Relaxed structures: Pm-3m BaZrO3(100) on P21/c As2Se3(010)

3 cells of BaZrO3(100) on 1 of As2Se3(010), with [010] along [100]; the film is strained by +2.7% and −3.7% in the plane and +0.5% along its normal. The learned potential PET-MAD placed the film on the substrate, for up to three pairs of terminations. DFT then relaxed up to 6 Å on each side of the interface, with the rest of the substrate held and the rest of the film rigid, and the same atoms of each slab alone.

The interface (20 As, 15 Ba, 45 O, 30 Se and 15 Zr atoms), relaxed in r2SCAN+rVV10:
125
Lattice="4.3063 0 0 -0.1093 12.1222 0 0 0 57.6" pbc="T T F"
Se 2.314 10.37 6.522
Se 2.379 4.961 6.677
As 3.853 12.05 7.371
As 3.94 3.297 7.513
Se 0.331 7.639 7.571
Se 2.532 1.573 8.51
As 1.745 9.346 8.605
As 1.745 6.024 8.724
Se 0.171 11.004 9.429
Se 0.216 4.325 9.606
Se 4.123 7.921 11.506
Se 4.177 1.185 11.791
As 2.615 6.195 12.353
As 2.608 2.859 12.572
Se 1.805 10.65 12.618
Se 4.013 4.589 13.579
As 0.4 8.92 13.625
As 0.517 0.134 13.843
Se 1.97 7.246 14.406
Se 2.025 1.86 14.691
Se 2.172 10.262 16.497
Se 2.227 4.877 16.782
As 3.68 11.988 17.344
As 3.797 3.203 17.563
Se 0.184 7.533 17.609
Se 2.391 1.472 18.57
As 1.589 9.264 18.616
As 1.582 5.927 18.834
Se 0.02 10.938 19.397
Se 0.074 4.201 19.682
Se 4.123 7.921 21.488
Se 4.177 1.185 21.773
As 2.615 6.195 22.335
As 2.608 2.859 22.554
Se 1.805 10.65 22.6
Se 4.013 4.589 23.56
As 0.4 8.92 23.607
As 0.517 0.134 23.825
Se 1.97 7.246 24.388
Se 2.025 1.86 24.673
Se 2.396 10.244 26.665
Se 2.453 4.959 26.789
As 4.024 3.237 27.441
As 3.916 12.013 27.38
Se 0.353 7.587 27.766
Se 2.626 1.533 28.539
As 1.747 9.292 28.795
As 1.781 5.938 28.888
Se 0.236 11.019 29.502
Se 0.3 4.202 29.59
O 0.748 5.631 31.972
O 0.718 9.635 31.961
O 0.704 1.563 32.072
Ba 2.64 3.526 32.141
Ba 2.743 7.643 32.084
Ba 2.565 11.765 32.107
Zr 0.602 5.618 34.045
Zr 0.569 9.66 34.036
O 2.798 9.655 34.04
Zr 0.592 1.572 34.096
O 2.828 1.577 34.12
O 0.76 3.6 34.133
O 2.829 5.622 34.05
O 0.734 7.638 34.077
O 0.7 11.673 34.136
O 0.663 1.574 36.223
Ba 2.768 3.603 36.228
O 0.645 5.631 36.19
Ba 2.741 7.64 36.21
O 0.61 9.639 36.187
Ba 2.694 11.669 36.225
Zr 0.657 1.575 38.298
O 2.81 1.575 38.298
O 0.639 3.595 38.298
Zr 0.62 5.615 38.298
O 2.773 5.615 38.298
O 0.602 7.636 38.298
Zr 0.584 9.656 38.298
O 2.737 9.656 38.298
O 0.566 11.676 38.298
O 0.657 1.575 40.406
Ba 2.792 3.595 40.406
O 0.62 5.615 40.406
Ba 2.755 7.636 40.406
O 0.584 9.656 40.406
Ba 2.719 11.676 40.406
Zr 0.657 1.575 42.514
O 2.81 1.575 42.514
O 0.639 3.595 42.514
Zr 0.62 5.615 42.514
O 2.773 5.615 42.514
O 0.602 7.636 42.514
Zr 0.584 9.656 42.514
O 2.737 9.656 42.514
O 0.566 11.676 42.514
O 0.657 1.575 44.622
Ba 2.792 3.595 44.622
O 0.62 5.615 44.622
Ba 2.755 7.636 44.622
O 0.584 9.656 44.622
Ba 2.719 11.676 44.622
Zr 0.636 1.575 46.705
O 2.846 1.573 46.694
O 0.727 3.595 46.739
Zr 0.6 5.615 46.705
O 2.81 5.613 46.694
O 0.69 7.636 46.739
Zr 0.564 9.656 46.705
O 2.773 9.654 46.694
O 0.654 11.676 46.739
O 0.686 1.573 48.832
O 0.65 5.614 48.832
O 0.613 9.655 48.832
Ba 2.761 3.598 48.893
Ba 2.724 7.639 48.893
Ba 2.688 11.68 48.893
O 2.872 1.576 50.736
O 2.835 5.617 50.736
O 2.799 9.657 50.736
Zr 0.603 1.575 50.828
Zr 0.566 5.616 50.828
Zr 0.53 9.657 50.828
O 0.729 3.595 51.044
O 0.693 7.636 51.044
O 0.656 11.677 51.044

The strained slab of Pm-3m BaZrO3(100) alone (15 Ba, 45 O and 15 Zr atoms), relaxed in r2SCAN+rVV10:
75
Lattice="4.3063 0 0 -0.1093 12.1222 0 0 0 33.6" pbc="T T F"
O 0.592 1.589 7.279
O 0.555 5.63 7.28
O 0.519 9.671 7.28
Ba 2.901 3.591 7.404
Ba 2.864 7.631 7.404
Ba 2.829 11.673 7.404
Zr 0.701 1.58 9.326
O 2.777 1.578 9.334
Zr 0.664 5.621 9.326
O 2.74 5.619 9.333
Zr 0.628 9.661 9.326
O 2.704 9.659 9.334
O 0.502 3.6 9.386
O 0.466 7.641 9.386
O 0.429 11.682 9.387
O 0.656 1.584 11.476
Ba 2.831 3.6 11.505
O 0.62 5.625 11.476
Ba 2.795 7.642 11.505
O 0.583 9.666 11.476
Ba 2.759 11.682 11.505
Zr 0.674 1.583 13.575
O 2.827 1.583 13.575
O 0.656 3.604 13.575
Zr 0.637 5.624 13.575
O 2.79 5.624 13.575
O 0.619 7.644 13.575
Zr 0.601 9.665 13.575
O 2.754 9.665 13.575
O 0.583 11.685 13.575
O 0.674 1.583 15.683
Ba 2.809 3.604 15.683
O 0.637 5.624 15.683
Ba 2.772 7.644 15.683
O 0.601 9.665 15.683
Ba 2.736 11.685 15.683
Zr 0.674 1.583 17.791
O 2.827 1.583 17.791
O 0.656 3.604 17.791
Zr 0.637 5.624 17.791
O 2.79 5.624 17.791
O 0.619 7.644 17.791
Zr 0.601 9.665 17.791
O 2.754 9.665 17.791
O 0.583 11.685 17.791
O 0.674 1.583 19.899
Ba 2.809 3.604 19.899
O 0.637 5.624 19.899
Ba 2.772 7.644 19.899
O 0.601 9.665 19.899
Ba 2.736 11.685 19.899
Zr 0.653 1.583 21.982
O 2.863 1.581 21.971
O 0.744 3.604 22.016
Zr 0.617 5.624 21.982
O 2.827 5.622 21.971
O 0.707 7.644 22.016
Zr 0.581 9.665 21.982
O 2.79 9.663 21.971
O 0.671 11.685 22.016
O 0.703 1.582 24.109
O 0.667 5.623 24.109
O 0.63 9.664 24.109
Ba 2.778 3.607 24.169
Ba 2.741 7.648 24.169
Ba 2.705 11.689 24.169
O 2.889 1.585 26.013
O 2.852 5.625 26.013
O 2.816 9.666 26.013
Zr 0.62 1.584 26.105
Zr 0.583 5.625 26.105
Zr 0.547 9.666 26.105
O 0.746 3.604 26.32
O 0.71 7.645 26.32
O 0.673 11.686 26.32

The interface (20 As, 15 Ba, 45 O, 30 Se and 15 Zr atoms), relaxed in r2SCAN+rVV10:
125
Lattice="4.3063 0 0 -0.1093 12.1222 0 0 0 57.6" pbc="T T F"
Se 2.314 10.37 6.687
Se 2.379 4.961 6.843
As 3.853 12.05 7.537
As 3.94 3.297 7.679
Se 0.331 7.639 7.736
Se 2.532 1.573 8.676
As 1.745 9.346 8.771
As 1.745 6.024 8.889
Se 0.171 11.004 9.595
Se 0.216 4.325 9.771
Se 4.123 7.921 11.671
Se 4.177 1.185 11.956
As 2.615 6.195 12.519
As 2.608 2.859 12.737
Se 1.805 10.65 12.784
Se 4.013 4.589 13.744
As 0.4 8.92 13.79
As 0.517 0.134 14.009
Se 1.97 7.246 14.571
Se 2.025 1.86 14.856
Se 2.172 10.262 16.662
Se 2.227 4.877 16.947
As 3.68 11.988 17.51
As 3.797 3.203 17.728
Se 0.184 7.533 17.775
Se 2.391 1.472 18.735
As 1.589 9.264 18.781
As 1.582 5.927 19
Se 0.02 10.938 19.562
Se 0.074 4.201 19.847
Se 4.123 7.921 21.653
Se 4.177 1.185 21.938
As 2.615 6.195 22.501
As 2.608 2.859 22.719
Se 1.805 10.65 22.766
Se 4.013 4.589 23.726
As 0.4 8.92 23.772
As 0.517 0.134 23.991
Se 1.97 7.246 24.553
Se 2.025 1.86 24.838
Se 2.378 10.329 26.783
Se 2.434 4.931 26.893
As 3.886 12.045 27.603
As 3.991 3.26 27.659
Se 0.371 7.613 27.878
Se 2.604 1.563 28.813
As 1.758 9.326 28.887
As 1.797 5.953 28.97
Se 0.264 11.045 29.682
Se 0.323 4.232 29.765
O 2.983 7.655 31.819
O 0.854 1.595 32.117
Zr 3.083 1.593 32.061
O 2.965 3.621 32.149
O 0.878 5.646 32.14
Zr 3.066 5.655 32.083
O 0.845 9.665 32.114
Zr 3.036 9.658 32.072
O 2.897 11.688 32.111
Ba 0.908 3.6 34.025
Ba 0.834 11.71 34.017
O 3.051 1.582 34.085
O 3.051 5.749 34.078
Ba 0.882 7.659 34.051
O 3.023 9.578 34.069
O 0.945 1.598 36.224
Zr 3.068 1.596 36.194
O 3.118 3.623 36.151
O 0.916 5.641 36.211
Zr 3.036 5.642 36.207
O 3.092 7.66 36.235
O 0.882 9.677 36.206
Zr 3 9.676 36.206
O 3.049 11.694 36.161
O 3.081 1.598 38.289
Ba 0.91 3.619 38.289
O 3.045 5.639 38.289
Ba 0.873 7.659 38.289
O 3.008 9.68 38.289
Ba 0.837 11.7 38.289
O 0.928 1.598 40.397
Zr 3.081 1.598 40.397
O 3.063 3.619 40.397
O 0.891 5.639 40.397
Zr 3.045 5.639 40.397
O 3.026 7.659 40.397
O 0.855 9.68 40.397
Zr 3.008 9.68 40.397
O 2.99 11.7 40.397
O 3.081 1.598 42.505
Ba 0.91 3.619 42.505
O 3.045 5.639 42.505
Ba 0.873 7.659 42.505
O 3.008 9.68 42.505
Ba 0.837 11.7 42.505
O 0.928 1.598 44.613
Zr 3.081 1.598 44.613
O 3.063 3.619 44.613
O 0.891 5.639 44.613
Zr 3.045 5.639 44.613
O 3.026 7.659 44.613
O 0.855 9.68 44.613
Zr 3.008 9.68 44.613
O 2.99 11.7 44.613
O 3.081 1.6 46.707
Ba 0.91 3.618 46.687
O 3.045 5.64 46.707
Ba 0.873 7.658 46.687
O 3.008 9.681 46.707
Ba 0.837 11.699 46.687
O 3.023 3.617 48.807
O 2.986 7.658 48.807
O 2.95 11.699 48.807
O 0.915 1.594 48.863
Zr 3.084 1.597 48.865
O 0.879 5.635 48.863
Zr 3.048 5.638 48.865
O 0.842 9.676 48.863
Zr 3.011 9.679 48.865
Ba 0.917 3.619 50.774
Ba 0.881 7.66 50.774
Ba 0.844 11.701 50.774
O 3.071 1.595 50.91
O 3.035 5.635 50.91
O 2.998 9.676 50.91

The strained slab of Pm-3m BaZrO3(100) alone (15 Ba, 45 O and 15 Zr atoms), relaxed in r2SCAN+rVV10:
75
Lattice="4.3063 0 0 -0.1093 12.1222 0 0 0 33.6" pbc="T T F"
O 3.14 3.634 7.261
O 3.103 7.675 7.261
O 3.067 11.715 7.26
Zr 3.049 1.613 7.495
Zr 3.013 5.654 7.495
Zr 2.977 9.695 7.495
O 0.984 1.613 7.596
O 0.947 5.653 7.596
O 0.911 9.695 7.596
Ba 0.889 3.634 9.424
Ba 0.852 7.675 9.424
Ba 0.816 11.716 9.424
O 3.11 1.611 9.486
O 3.074 5.652 9.486
O 3.037 9.694 9.486
O 0.977 1.614 11.635
Zr 3.068 1.613 11.617
O 3.177 3.634 11.579
O 0.941 5.655 11.636
Zr 3.032 5.654 11.617
O 3.141 7.675 11.579
O 0.904 9.695 11.635
Zr 2.995 9.694 11.617
O 3.104 11.715 11.579
O 3.087 1.613 13.701
Ba 0.916 3.633 13.701
O 3.051 5.653 13.701
Ba 0.879 7.674 13.701
O 3.014 9.694 13.701
Ba 0.843 11.714 13.701
O 0.934 1.613 15.809
Zr 3.087 1.613 15.809
O 3.069 3.633 15.809
O 0.898 5.653 15.809
Zr 3.051 5.653 15.809
O 3.033 7.674 15.809
O 0.861 9.694 15.809
Zr 3.014 9.694 15.809
O 2.996 11.714 15.809
O 3.087 1.613 17.917
Ba 0.916 3.633 17.917
O 3.051 5.653 17.917
Ba 0.879 7.674 17.917
O 3.014 9.694 17.917
Ba 0.843 11.714 17.917
O 0.934 1.613 20.025
Zr 3.087 1.613 20.025
O 3.069 3.633 20.025
O 0.898 5.653 20.025
Zr 3.051 5.653 20.025
O 3.033 7.674 20.025
O 0.861 9.694 20.025
Zr 3.014 9.694 20.025
O 2.996 11.714 20.025
O 3.087 1.614 22.119
Ba 0.916 3.632 22.098
O 3.051 5.655 22.119
Ba 0.88 7.673 22.098
O 3.014 9.696 22.119
Ba 0.843 11.714 22.098
O 3.029 3.632 24.218
O 2.993 7.672 24.218
O 2.956 11.713 24.218
O 0.921 1.609 24.274
Zr 3.091 1.612 24.277
O 0.885 5.649 24.274
Zr 3.054 5.652 24.277
O 0.849 9.69 24.274
Zr 3.018 9.693 24.277
Ba 0.923 3.634 26.186
Ba 0.887 7.675 26.186
Ba 0.851 11.715 26.186
O 3.077 1.609 26.322
O 3.041 5.65 26.322
O 3.005 9.69 26.322
